Relaxed surfaces of NdNiGe2 (Cmcm)

Miller indices refer to the conventional cell with roughly a = 4.2 Å, b = 16.7 Å, c = 4.2 Å. A slab's termination, or an adsorbate's site, needn't be the most stable one. Unless it was free, the lattice is the bulk crystal's, which may come from another functional.

A (131) slab (12 Ge, 6 Nd and 6 Ni atoms), relaxed in RPBE:
24
Lattice="6.0716 0 0 1.5249 9.5887 0 0 0 22.4411" pbc="T T F"
Ni 5.308 4.181 8.203
Ge 6.943 8.311 8.282
Ge 0.908 2.514 8.46
Ge 3.587 2.571 8.482
Nd 2.194 5.417 8.496
Ge 5.195 6.487 8.58
Nd 3.784 9.321 8.834
Ni 5.25 0.906 9.207
Ni 2.254 2.883 10.58
Ge 3.861 6.939 10.879
Nd 5.296 4.029 10.996
Ge 0.667 1.184 11.204
Ge 3.871 1.196 11.237
Nd 6.838 7.94 11.445
Ge 2.202 5.03 11.562
Ni 3.808 9.086 11.861
Ni 5.359 1.474 13.234
Nd 2.278 2.648 13.607
Ge 6.939 5.482 13.861
Nd 3.868 6.552 13.945
Ge 2.475 9.398 13.959
Ge 5.154 9.455 13.981
Ge 5.19 3.658 14.159
Ni 6.826 7.788 14.238

A (131) slab with H added as an adsorbate (12 Ge, 1 H, 6 Nd and 6 Ni atoms), relaxed in RPBE with the first 13 atoms held:
25
Lattice="6.0716 0 0 1.5249 9.5887 0 0 0 22.4411" pbc="T T F"
Ni 5.308 4.181 6.953
Ge 6.943 8.311 7.032
Ge 0.908 2.514 7.21
Ge 3.587 2.571 7.232
Nd 2.194 5.417 7.246
Ge 5.195 6.487 7.33
Nd 3.784 9.321 7.584
Ni 5.25 0.906 7.957
Ni 2.254 2.883 9.33
Ge 3.861 6.939 9.629
Nd 5.296 4.029 9.746
Ge 0.667 1.184 9.954
Ge 3.871 1.196 9.987
Nd 6.838 7.945 10.191
Ge 2.233 5.019 10.313
Ni 3.795 9.08 10.663
Ni 5.383 1.559 11.938
Nd 2.268 2.621 12.375
Ge 0.895 5.479 12.561
Ge 2.324 9.366 12.726
Ge 5.233 9.524 12.658
Nd 3.879 6.597 12.765
Ge 5.187 3.694 12.914
Ni 6.673 7.716 13.197
H 5.624 7.27 14.257

A (131) slab with H added as an adsorbate (12 Ge, 1 H, 6 Nd and 6 Ni atoms), relaxed in RPBE with the first 13 atoms held:
25
Lattice="6.0716 0 0 1.5249 9.5887 0 0 0 22.4411" pbc="T T F"
Ni 5.308 4.181 6.953
Ge 6.943 8.311 7.032
Ge 0.908 2.514 7.21
Ge 3.587 2.571 7.232
Nd 2.194 5.417 7.246
Ge 5.195 6.487 7.33
Nd 3.784 9.321 7.584
Ni 5.25 0.906 7.957
Ni 2.254 2.883 9.33
Ge 3.861 6.939 9.629
Nd 5.296 4.029 9.746
Ge 0.667 1.184 9.954
Ge 3.871 1.196 9.987
Nd 6.848 7.937 10.204
Ge 2.194 5.048 10.278
Ni 3.804 9.087 10.595
Ni 5.358 1.451 11.994
Nd 2.297 2.696 12.354
Ge 6.824 5.547 12.59
Nd 3.811 6.526 12.695
Ge 2.505 9.413 12.718
Ge 5.118 9.466 12.73
Ge 5.198 3.633 12.936
Ni 6.827 7.843 12.985
H 2.172 4.884 13.413

A (131) slab with H added as an adsorbate (12 Ge, 1 H, 6 Nd and 6 Ni atoms), relaxed in RPBE with the first 13 atoms held:
25
Lattice="6.0716 0 0 1.5249 9.5887 0 0 0 22.4411" pbc="T T F"
Ni 5.308 4.181 6.953
Ge 6.943 8.311 7.032
Ge 0.908 2.514 7.21
Ge 3.587 2.571 7.232
Nd 2.194 5.417 7.246
Ge 5.195 6.487 7.33
Nd 3.784 9.321 7.584
Ni 5.25 0.906 7.957
Ni 2.254 2.883 9.33
Ge 3.861 6.939 9.629
Nd 5.296 4.029 9.746
Ge 0.667 1.184 9.954
Ge 3.871 1.196 9.987
Nd 6.838 7.943 10.208
Ge 2.199 5.043 10.302
Ni 3.823 9.089 10.597
Ni 5.398 1.466 12.072
Nd 2.254 2.647 12.33
Ge 0.92 5.482 12.68
Nd 3.87 6.545 12.697
Ge 2.505 9.311 12.682
Ge 5.119 9.469 12.771
Ge 5.115 3.746 12.914
Ni 6.787 7.796 12.997
H 6.052 2.224 13.348

A (131) slab with S added as an adsorbate (12 Ge, 6 Nd, 6 Ni and 1 S atoms), relaxed in RPBE with the first 13 atoms held:
25
Lattice="6.0716 0 0 1.5249 9.5887 0 0 0 22.4411" pbc="T T F"
Ni 5.308 4.181 6.953
Ge 6.943 8.311 7.032
Ge 0.908 2.514 7.21
Ge 3.587 2.571 7.232
Nd 2.194 5.417 7.246
Ge 5.195 6.487 7.33
Nd 3.784 9.321 7.584
Ni 5.25 0.906 7.957
Ni 2.254 2.883 9.33
Ge 3.861 6.939 9.629
Nd 5.296 4.029 9.746
Ge 0.667 1.184 9.954
Ge 3.871 1.196 9.987
Nd 6.834 7.951 10.173
Ge 2.232 5 10.346
Ni 3.827 9.087 10.588
Ni 5.37 1.381 11.981
Ge 6.871 5.597 12.43
Nd 2.383 2.657 12.459
Ge 2.534 9.392 12.7
Ge 5.13 9.432 12.743
Nd 3.834 6.493 12.755
Ge 5.45 3.508 12.952
Ni 6.851 7.849 12.991
S 3.857 4.201 14.433

A (131) slab with S added as an adsorbate (12 Ge, 6 Nd, 6 Ni and 1 S atoms), relaxed in RPBE with the first 13 atoms held:
25
Lattice="6.0716 0 0 1.5249 9.5887 0 0 0 22.4411" pbc="T T F"
Ni 5.308 4.181 6.953
Ge 6.943 8.311 7.032
Ge 0.908 2.514 7.21
Ge 3.587 2.571 7.232
Nd 2.194 5.417 7.246
Ge 5.195 6.487 7.33
Nd 3.784 9.321 7.584
Ni 5.25 0.906 7.957
Ni 2.254 2.883 9.33
Ge 3.861 6.939 9.629
Nd 5.296 4.029 9.746
Ge 0.667 1.184 9.954
Ge 3.871 1.196 9.987
Nd 6.828 7.939 10.189
Ge 2.219 5.014 10.298
Ni 3.849 9.067 10.71
Ni 5.353 1.537 11.961
Nd 2.25 2.669 12.36
Ge 6.903 5.52 12.474
Ge 2.341 9.405 12.645
Ge 3.64 0.023 12.839
Nd 3.831 6.575 12.802
Ge 5.213 3.688 12.906
Ni 6.829 7.753 13.187
S 5.212 8.111 14.662

A (131) slab (16 Ge, 8 Nd and 8 Ni atoms), relaxed in r2SCAN:
32
Lattice="5.9717 0 0 1.4392 9.4481 0 0 0 24.9738" pbc="T T F"
Ni 5.281 4.156 8.225
Ge 6.847 8.184 8.288
Ge 0.934 2.501 8.461
Ge 3.626 2.54 8.477
Nd 2.218 5.358 8.468
Ge 5.18 6.401 8.68
Nd 3.73 9.209 8.815
Ni 5.254 0.883 9.182
Ni 2.285 2.854 10.487
Ge 3.786 6.894 10.872
Nd 5.266 3.975 10.968
Ge 0.738 1.195 11.123
Ge 3.857 1.193 11.119
Nd 6.739 7.848 11.402
Ge 2.28 4.921 11.496
Ni 3.762 8.996 11.914
Ni 5.303 1.409 13.06
Ge 6.785 5.484 13.478
Nd 2.326 2.557 13.572
Ge 2.356 9.21 13.851
Ge 5.208 9.212 13.855
Nd 3.8 6.43 14.006
Ge 5.279 3.511 14.102
Ni 6.78 7.551 14.487
Ni 2.372 0.074 15.792
Nd 5.335 1.196 16.158
Ge 3.885 4.004 16.293
Nd 0.875 5.047 16.506
Ge 2.159 7.904 16.513
Ge 5.439 7.865 16.497
Ge 2.218 2.221 16.686
Ni 3.784 6.249 16.749

A (001) slab (12 Ge, 6 Nd and 6 Ni atoms), relaxed in r2SCAN:
24
Lattice="4.2479 0 0 2.1239 8.3193 0 0 0 26.013" pbc="T T F"
Ge 2.123 4.169 7.609
Ge 4.248 7.677 7.742
Nd 4.248 1.841 7.834
Ni 4.247 5.309 7.855
Ge 2.124 0.698 9.84
Ni 2.124 3.036 9.838
Ge 4.248 4.152 9.849
Nd 2.124 6.527 9.82
Ni 4.248 5.288 11.933
Nd 4.248 1.815 11.972
Ge 2.124 4.143 11.96
Ge 4.248 7.613 11.964
Ge 2.124 0.706 14.049
Nd 2.124 6.504 14.041
Ni 2.124 3.031 14.08
Ge 4.248 4.176 14.053
Nd 4.248 1.792 16.193
Ge 2.124 4.168 16.164
Ni 4.248 5.283 16.175
Ge 4.248 7.621 16.173
Ni 2.124 3.01 18.158
Nd 2.124 6.479 18.179
Ge 2.124 0.643 18.271
Ge 4.248 4.15 18.404

A (110) slab (12 Ge, 6 Nd and 6 Ni atoms), relaxed in r2SCAN:
24
Lattice="4.1972 0 0 0 8.5861 0 0 0 26.9781" pbc="T T F"
Nd 1.049 6.742 8.015
Ge 3.148 4.522 8.199
Ni 1.049 3.551 8.711
Ge 1.049 1.232 8.84
Ge 3.148 8.501 9.615
Ni 3.148 6.212 10.113
Ge 1.049 5.092 10.453
Nd 3.148 2.795 10.93
Nd 1.049 7.921 11.903
Ge 3.148 5.617 12.448
Ni 1.049 4.519 12.748
Ge 1.049 2.251 13.235
Ge 3.148 0.901 13.743
Ni 3.148 7.22 14.23
Ge 1.049 6.121 14.53
Nd 3.148 3.817 15.075
Nd 1.049 0.358 16.048
Ge 3.148 6.647 16.525
Ni 1.049 5.527 16.865
Ge 1.049 3.238 17.363
Ge 3.148 1.92 18.138
Ni 3.148 8.188 18.267
Ge 1.049 7.216 18.78
Nd 3.148 4.996 18.964

A (111) slab (32 Ge, 16 Nd and 16 Ni atoms), relaxed in r2SCAN:
64
Lattice="8.5861 0 0 2.1016 11.7571 0 0 0 27.275" pbc="T T F"
Ge 3.95 1.393 7.948
Ge 5.572 10.461 7.96
Ge 9.677 6.463 8.613
Ge 8.584 0.576 8.752
Nd 1.747 3.405 8.896
Nd 2.813 9.306 8.876
Ni 2.2 0.326 9.126
Ni 3.235 6.203 9.303
Ni 5.109 2.725 9.495
Ni 6.23 8.804 9.484
Ge 7.391 2.521 9.645
Nd 6.843 5.605 9.67
Ge 8.466 8.322 9.68
Nd 7.929 11.448 9.732
Ge 4.058 4.481 10.597
Ge 4.617 7.515 10.587
Ge 3.455 1.556 10.709
Ge 5.042 10.452 10.694
Ge 8.733 3.647 11.572
Ge 9.794 9.521 11.573
Nd 0.659 0.565 11.836
Nd 1.752 6.432 11.79
Ni 3.478 9.146 11.945
Ni 2.415 3.271 11.961
Ni 5.097 5.835 12.303
Ni 6.155 11.703 12.36
Nd 5.788 2.679 12.573
Nd 6.848 8.57 12.568
Ge 7.358 5.436 12.696
Ge 8.426 11.304 12.782
Ge 3.514 4.579 13.606
Ge 4.055 7.534 13.612
Ge 2.971 1.645 13.669
Ge 4.532 10.447 13.663
Ge 8.747 6.676 14.493
Ge 7.713 0.787 14.579
Nd 0.697 3.545 14.702
Nd 1.738 9.411 14.707
Ni 2.431 6.278 14.915
Ni 1.387 0.389 14.972
Ni 4.069 2.953 15.314
Ni 5.109 8.834 15.33
Nd 5.825 5.659 15.439
Nd 6.834 11.548 15.485
Ge 6.338 2.577 15.703
Ge 7.379 8.46 15.702
Ge 3.03 4.668 16.566
Ge 3.544 7.529 16.581
Ge 2.427 1.743 16.678
Ge 3.969 10.466 16.688
Nd 9.243 6.533 17.543
Nd 8.228 0.619 17.605
Ge 7.68 3.703 17.63
Ge 8.706 9.658 17.595
Ni 1.375 3.498 17.78
Ni 2.356 9.177 17.791
Ni 3.249 0.02 17.972
Ni 4.285 5.897 18.149
Nd 4.738 2.818 18.379
Nd 5.773 8.674 18.399
Ge 6.487 5.648 18.523
Ge 7.496 11.518 18.662
Ge 2.535 4.83 19.327
Ge 3.014 7.52 19.315
